Relaxed structures from a DFT study of HCO adsorbed on Si-terminated C49-TiSi2(021) (axes a < c < b)

They can include metastable forms and reference structures, such as a clean host or a free molecule. Learned potentials proposed many of the starting structures, and made any amorphous part.

A slab (CHOSi60Ti30), relaxed in rev-vdW-DF2 with the first 50 atoms held:
93
Lattice="11.7086 0 0 -1.6479 11.592 0 0 0 25" pbc="T T F"
Si 1.822 2.099 6
Si 10.859 4.418 6
Si 8.188 6.736 6
Si 5.517 9.055 6
Si 2.845 11.373 6
Si 8.806 2.053 6.371
Si 6.135 4.371 6.371
Si 3.464 6.689 6.371
Si 0.793 9.008 6.371
Si 9.83 11.326 6.371
Ti 7.108 0.096 7.026
Ti 4.437 2.414 7.026
Ti 1.766 4.732 7.026
Ti -0.906 7.051 7.026
Ti 8.132 9.369 7.026
Ti 11.299 2.226 7.299
Ti 8.627 4.544 7.299
Ti 5.956 6.863 7.299
Ti 3.285 9.181 7.299
Ti 0.614 11.499 7.299
Si 9.6 0.269 7.954
Si 6.929 2.587 7.954
Si 4.258 4.906 7.954
Si 1.586 7.224 7.954
Si -1.085 9.543 7.954
Si 4.876 0.222 8.325
Si 2.205 2.541 8.325
Si -0.466 4.859 8.325
Si 8.571 7.177 8.325
Si 5.9 9.496 8.325
Si 0.732 0.844 9.162
Si 9.77 3.162 9.162
Si 7.098 5.481 9.162
Si 4.427 7.799 9.162
Si 1.756 10.117 9.162
Si 7.717 0.797 9.533
Si 5.045 3.115 9.533
Si 2.374 5.434 9.533
Si -0.297 7.752 9.533
Si 8.74 10.07 9.533
Ti 3.347 1.158 10.188
Ti 0.676 3.477 10.188
Ti 9.713 5.795 10.188
Ti 7.042 8.114 10.188
Ti 4.371 10.432 10.188
Ti 10.209 0.97 10.46
Ti 7.538 3.289 10.46
Ti 4.866 5.607 10.46
Ti 2.195 7.926 10.46
Ti -0.476 10.244 10.46
Si 3.169 3.667 11.12
Si 0.499 5.978 11.136
Si 9.544 8.284 11.113
Si 6.874 10.613 11.122
Si 5.837 1.321 11.157
Si 1.148 1.336 11.505
Si 10.19 3.645 11.519
Si 7.521 5.963 11.519
Si 4.846 8.27 11.505
Si 2.186 10.595 11.549
Si 8.719 1.95 12.327
Si 6.051 4.266 12.327
Si 3.368 6.584 12.322
Si 9.761 11.235 12.329
Si 0.723 8.936 12.396
Si 3.887 1.895 12.74
Si 1.25 4.159 12.803
Si 10.292 6.469 12.8
Si 7.628 8.774 12.757
Si 5.003 11.088 12.763
Ti 11.268 2.169 13.348
Ti 8.586 4.492 13.345
Ti 5.904 6.819 13.342
Ti 3.305 9.114 13.387
Ti 0.585 11.48 13.378
Ti 10.111 9.006 13.546
Ti 6.463 2.048 13.632
Ti 3.792 4.385 13.601
Ti 1.113 6.695 13.6
Ti 7.512 11.317 13.606
Si 4.79 0.2 14.316
Si 8.471 7.092 14.342
Si 5.919 9.361 14.334
Si 2.116 2.5 14.357
Si -0.55 4.768 14.357
Si 8.896 2.143 14.641
Si 6.221 4.468 14.643
Si 3.518 6.781 14.649
Si 9.929 11.376 14.661
Si 0.64 9.074 14.782
O 3.103 10.28 15.2
C 1.635 10.584 15.302
H 1.429 11.005 16.297

A slab (CHOSi60Ti30), relaxed in rev-vdW-DF2 with the first 50 atoms held:
93
Lattice="11.7086 0 0 -1.6479 11.592 0 0 0 25" pbc="T T F"
Si 1.822 2.099 6
Si 10.859 4.418 6
Si 8.188 6.736 6
Si 5.517 9.055 6
Si 2.845 11.373 6
Si 8.806 2.053 6.371
Si 6.135 4.371 6.371
Si 3.464 6.689 6.371
Si 0.793 9.008 6.371
Si 9.83 11.326 6.371
Ti 7.108 0.096 7.026
Ti 4.437 2.414 7.026
Ti 1.766 4.732 7.026
Ti -0.906 7.051 7.026
Ti 8.132 9.369 7.026
Ti 11.299 2.226 7.299
Ti 8.627 4.544 7.299
Ti 5.956 6.863 7.299
Ti 3.285 9.181 7.299
Ti 0.614 11.499 7.299
Si 9.6 0.269 7.954
Si 6.929 2.587 7.954
Si 4.258 4.906 7.954
Si 1.586 7.224 7.954
Si -1.085 9.543 7.954
Si 4.876 0.222 8.325
Si 2.205 2.541 8.325
Si -0.466 4.859 8.325
Si 8.571 7.177 8.325
Si 5.9 9.496 8.325
Si 0.732 0.844 9.162
Si 9.77 3.162 9.162
Si 7.098 5.481 9.162
Si 4.427 7.799 9.162
Si 1.756 10.117 9.162
Si 7.717 0.797 9.533
Si 5.045 3.115 9.533
Si 2.374 5.434 9.533
Si -0.297 7.752 9.533
Si 8.74 10.07 9.533
Ti 3.347 1.158 10.188
Ti 0.676 3.477 10.188
Ti 9.713 5.795 10.188
Ti 7.042 8.114 10.188
Ti 4.371 10.432 10.188
Ti 10.209 0.97 10.46
Ti 7.538 3.289 10.46
Ti 4.866 5.607 10.46
Ti 2.195 7.926 10.46
Ti -0.476 10.244 10.46
Si 5.835 1.34 11.144
Si 0.505 5.965 11.144
Si 9.537 8.291 11.137
Si 6.866 10.609 11.137
Si 3.182 3.666 11.156
Si 1.105 1.273 11.477
Si 10.165 3.642 11.49
Si 7.509 5.96 11.508
Si 4.843 8.273 11.508
Si 2.176 10.576 11.49
Si 8.684 1.939 12.315
Si 6.036 4.269 12.333
Si 3.377 6.577 12.332
Si 0.698 8.87 12.315
Si 9.717 11.196 12.337
Si 3.915 1.833 12.834
Si 1.264 4.134 12.835
Si 10.295 6.465 12.812
Si 7.622 8.783 12.815
Si 4.952 11.102 12.812
Ti 11.179 2.181 13.285
Ti 8.592 4.492 13.31
Ti 5.911 6.811 13.338
Ti 3.237 9.139 13.31
Ti 0.586 11.374 13.285
Ti 6.448 2.055 13.623
Ti 1.127 6.673 13.623
Ti 10.162 9.011 13.62
Ti 7.491 11.329 13.62
Ti 3.815 4.396 13.731
Si 1.848 2.129 14.248
Si 4.797 0.108 14.36
Si -0.568 4.765 14.36
Si 8.495 7.084 14.369
Si 5.818 9.407 14.369
Si 8.872 2.155 14.631
Si 6.294 4.484 14.639
Si 3.553 6.862 14.639
Si 0.885 9.087 14.631
Si 9.969 11.486 14.65
O 3.331 3.837 15.679
C 2.509 2.888 15.827
H 2.251 2.589 16.863

A slab (CHOSi60Ti30), relaxed in rev-vdW-DF2 with the first 50 atoms held:
93
Lattice="11.7086 0 0 -1.6479 11.592 0 0 0 25" pbc="T T F"
Si 1.822 2.099 6
Si 10.859 4.418 6
Si 8.188 6.736 6
Si 5.517 9.055 6
Si 2.845 11.373 6
Si 8.806 2.053 6.371
Si 6.135 4.371 6.371
Si 3.464 6.689 6.371
Si 0.793 9.008 6.371
Si 9.83 11.326 6.371
Ti 7.108 0.096 7.026
Ti 4.437 2.414 7.026
Ti 1.766 4.732 7.026
Ti -0.906 7.051 7.026
Ti 8.132 9.369 7.026
Ti 11.299 2.226 7.299
Ti 8.627 4.544 7.299
Ti 5.956 6.863 7.299
Ti 3.285 9.181 7.299
Ti 0.614 11.499 7.299
Si 9.6 0.269 7.954
Si 6.929 2.587 7.954
Si 4.258 4.906 7.954
Si 1.586 7.224 7.954
Si -1.085 9.543 7.954
Si 4.876 0.222 8.325
Si 2.205 2.541 8.325
Si -0.466 4.859 8.325
Si 8.571 7.177 8.325
Si 5.9 9.496 8.325
Si 0.732 0.844 9.162
Si 9.77 3.162 9.162
Si 7.098 5.481 9.162
Si 4.427 7.799 9.162
Si 1.756 10.117 9.162
Si 7.717 0.797 9.533
Si 5.045 3.115 9.533
Si 2.374 5.434 9.533
Si -0.297 7.752 9.533
Si 8.74 10.07 9.533
Ti 3.347 1.158 10.188
Ti 0.676 3.477 10.188
Ti 9.713 5.795 10.188
Ti 7.042 8.114 10.188
Ti 4.371 10.432 10.188
Ti 10.209 0.97 10.46
Ti 7.538 3.289 10.46
Ti 4.866 5.607 10.46
Ti 2.195 7.926 10.46
Ti -0.476 10.244 10.46
Si 5.838 1.352 11.11
Si 3.164 3.655 11.117
Si 0.505 5.971 11.136
Si 9.545 8.292 11.125
Si 6.864 10.601 11.146
Si 1.156 1.331 11.517
Si 10.192 3.654 11.517
Si 7.52 5.963 11.51
Si 4.848 8.275 11.549
Si 2.171 10.586 11.51
Si 8.718 1.969 12.316
Si 6.049 4.276 12.315
Si 0.699 8.896 12.329
Si 9.75 11.228 12.316
Si 3.397 6.598 12.375
Si 3.918 1.812 12.78
Si 1.254 4.142 12.801
Si 10.295 6.462 12.802
Si 7.628 8.745 12.82
Si 4.924 11.152 12.754
Ti 11.255 2.179 13.334
Ti 8.569 4.505 13.347
Ti 0.575 11.432 13.333
Ti 5.919 6.766 13.399
Ti 3.236 9.149 13.415
Ti 6.458 2.056 13.598
Ti 3.782 4.303 13.555
Ti 1.109 6.679 13.605
Ti 10.158 9.003 13.602
Ti 7.514 11.382 13.586
Si 4.775 0.173 14.345
Si 2.116 2.417 14.341
Si 5.905 9.592 14.315
Si -0.554 4.76 14.351
Si 8.541 7.069 14.382
Si 8.888 2.175 14.631
Si 6.159 4.432 14.642
Si 9.921 11.424 14.63
Si 3.473 6.555 14.738
Si 0.865 9.078 14.652
C 4.532 8.736 15.233
O 4.894 7.311 15.373
H 4.239 9.14 16.213

A slab (CHOSi60Ti30), relaxed in rev-vdW-DF2 with the first 50 atoms held:
93
Lattice="11.7086 0 0 -1.6479 11.592 0 0 0 25" pbc="T T F"
Si 1.822 2.099 6
Si 10.859 4.418 6
Si 8.188 6.736 6
Si 5.517 9.055 6
Si 2.845 11.373 6
Si 8.806 2.053 6.371
Si 6.135 4.371 6.371
Si 3.464 6.689 6.371
Si 0.793 9.008 6.371
Si 9.83 11.326 6.371
Ti 7.108 0.096 7.026
Ti 4.437 2.414 7.026
Ti 1.766 4.732 7.026
Ti -0.906 7.051 7.026
Ti 8.132 9.369 7.026
Ti 11.299 2.226 7.299
Ti 8.627 4.544 7.299
Ti 5.956 6.863 7.299
Ti 3.285 9.181 7.299
Ti 0.614 11.499 7.299
Si 9.6 0.269 7.954
Si 6.929 2.587 7.954
Si 4.258 4.906 7.954
Si 1.586 7.224 7.954
Si -1.085 9.543 7.954
Si 4.876 0.222 8.325
Si 2.205 2.541 8.325
Si -0.466 4.859 8.325
Si 8.571 7.177 8.325
Si 5.9 9.496 8.325
Si 0.732 0.844 9.162
Si 9.77 3.162 9.162
Si 7.098 5.481 9.162
Si 4.427 7.799 9.162
Si 1.756 10.117 9.162
Si 7.717 0.797 9.533
Si 5.045 3.115 9.533
Si 2.374 5.434 9.533
Si -0.297 7.752 9.533
Si 8.74 10.07 9.533
Ti 3.347 1.158 10.188
Ti 0.676 3.477 10.188
Ti 9.713 5.795 10.188
Ti 7.042 8.114 10.188
Ti 4.371 10.432 10.188
Ti 10.209 0.97 10.46
Ti 7.538 3.289 10.46
Ti 4.866 5.607 10.46
Ti 2.195 7.926 10.46
Ti -0.476 10.244 10.46
Si 5.841 1.334 11.136
Si 3.173 3.653 11.138
Si 0.516 5.962 11.097
Si 9.524 8.321 11.114
Si 6.864 10.606 11.136
Si 1.135 1.302 11.529
Si 10.165 3.604 11.508
Si 7.5 5.951 11.505
Si 4.852 8.284 11.505
Si 2.172 10.598 11.536
Si 8.705 1.925 12.331
Si 6.03 4.256 12.322
Si 3.39 6.591 12.32
Si 0.707 8.912 12.34
Si 9.747 11.186 12.349
Si 10.256 6.49 12.619
Si 3.916 1.815 12.818
Si 1.254 4.162 12.849
Si 7.614 8.771 12.81
Si 4.952 11.097 12.812
Ti 8.567 4.504 13.342
Ti 5.897 6.803 13.314
Ti 3.269 9.106 13.343
Ti 11.261 2.18 13.401
Ti 0.556 11.409 13.4
Ti 6.46 2.047 13.606
Ti 3.78 4.373 13.613
Ti 1.106 6.705 13.556
Ti 10.176 8.882 13.638
Ti 7.494 11.303 13.619
Si 10.99 4.875 14.285
Si 8.449 7.019 14.307
Si 4.81 0.145 14.383
Si 2.131 2.444 14.382
Si 5.823 9.389 14.365
Si 6.203 4.467 14.64
Si 3.536 6.792 14.639
Si 8.868 2.122 14.656
Si 0.999 9.11 14.743
Si 9.912 11.365 14.669
O 0.027 6.235 15.23
C -0.345 7.712 15.181
H -0.62 7.938 16.223

A slab (CHOSi60Ti30), relaxed in rev-vdW-DF2 with the first 50 atoms held:
93
Lattice="11.7086 0 0 -1.6479 11.592 0 0 0 25" pbc="T T F"
Si 1.822 2.099 6
Si 10.859 4.418 6
Si 8.188 6.736 6
Si 5.517 9.055 6
Si 2.845 11.373 6
Si 8.806 2.053 6.371
Si 6.135 4.371 6.371
Si 3.464 6.689 6.371
Si 0.793 9.008 6.371
Si 9.83 11.326 6.371
Ti 7.108 0.096 7.026
Ti 4.437 2.414 7.026
Ti 1.766 4.732 7.026
Ti -0.906 7.051 7.026
Ti 8.132 9.369 7.026
Ti 11.299 2.226 7.299
Ti 8.627 4.544 7.299
Ti 5.956 6.863 7.299
Ti 3.285 9.181 7.299
Ti 0.614 11.499 7.299
Si 9.6 0.269 7.954
Si 6.929 2.587 7.954
Si 4.258 4.906 7.954
Si 1.586 7.224 7.954
Si -1.085 9.543 7.954
Si 4.876 0.222 8.325
Si 2.205 2.541 8.325
Si -0.466 4.859 8.325
Si 8.571 7.177 8.325
Si 5.9 9.496 8.325
Si 0.732 0.844 9.162
Si 9.77 3.162 9.162
Si 7.098 5.481 9.162
Si 4.427 7.799 9.162
Si 1.756 10.117 9.162
Si 7.717 0.797 9.533
Si 5.045 3.115 9.533
Si 2.374 5.434 9.533
Si -0.297 7.752 9.533
Si 8.74 10.07 9.533
Ti 3.347 1.158 10.188
Ti 0.676 3.477 10.188
Ti 9.713 5.795 10.188
Ti 7.042 8.114 10.188
Ti 4.371 10.432 10.188
Ti 10.209 0.97 10.46
Ti 7.538 3.289 10.46
Ti 4.866 5.607 10.46
Ti 2.195 7.926 10.46
Ti -0.476 10.244 10.46
Si 5.852 1.332 11.135
Si 3.169 3.662 11.139
Si 0.499 5.98 11.134
Si 9.535 8.291 11.138
Si 6.865 10.611 11.143
Si 1.124 1.286 11.491
Si 10.179 3.639 11.511
Si 7.521 5.968 11.514
Si 4.842 8.284 11.515
Si 2.171 10.591 11.51
Si 8.706 1.946 12.322
Si 6.057 4.274 12.32
Si 3.372 6.595 12.319
Si 0.705 8.9 12.329
Si 9.727 11.209 12.33
Si 3.953 1.84 12.74
Si 1.252 4.212 12.843
Si 10.292 6.467 12.818
Si 7.618 8.786 12.819
Si 4.966 11.108 12.81
Ti 11.251 2.176 13.334
Ti 8.582 4.498 13.338
Ti 5.917 6.817 13.333
Ti 3.24 9.146 13.351
Ti 0.582 11.428 13.363
Ti 6.457 2.056 13.602
Ti 3.818 4.401 13.567
Ti 1.124 6.693 13.622
Ti 10.164 9.005 13.604
Ti 7.493 11.332 13.622
Si 2.042 2.344 14.206
Si 4.721 0.138 14.383
Si -0.566 4.766 14.371
Si 8.485 7.087 14.36
Si 5.808 9.415 14.361
Si 8.889 2.151 14.635
Si 6.215 4.46 14.638
Si 3.554 6.79 14.631
Si 0.889 9.099 14.65
Si 9.945 11.432 14.646
C 3.026 0.487 15.394
O 2.696 1.816 15.705
H 1.417 11.481 16.319
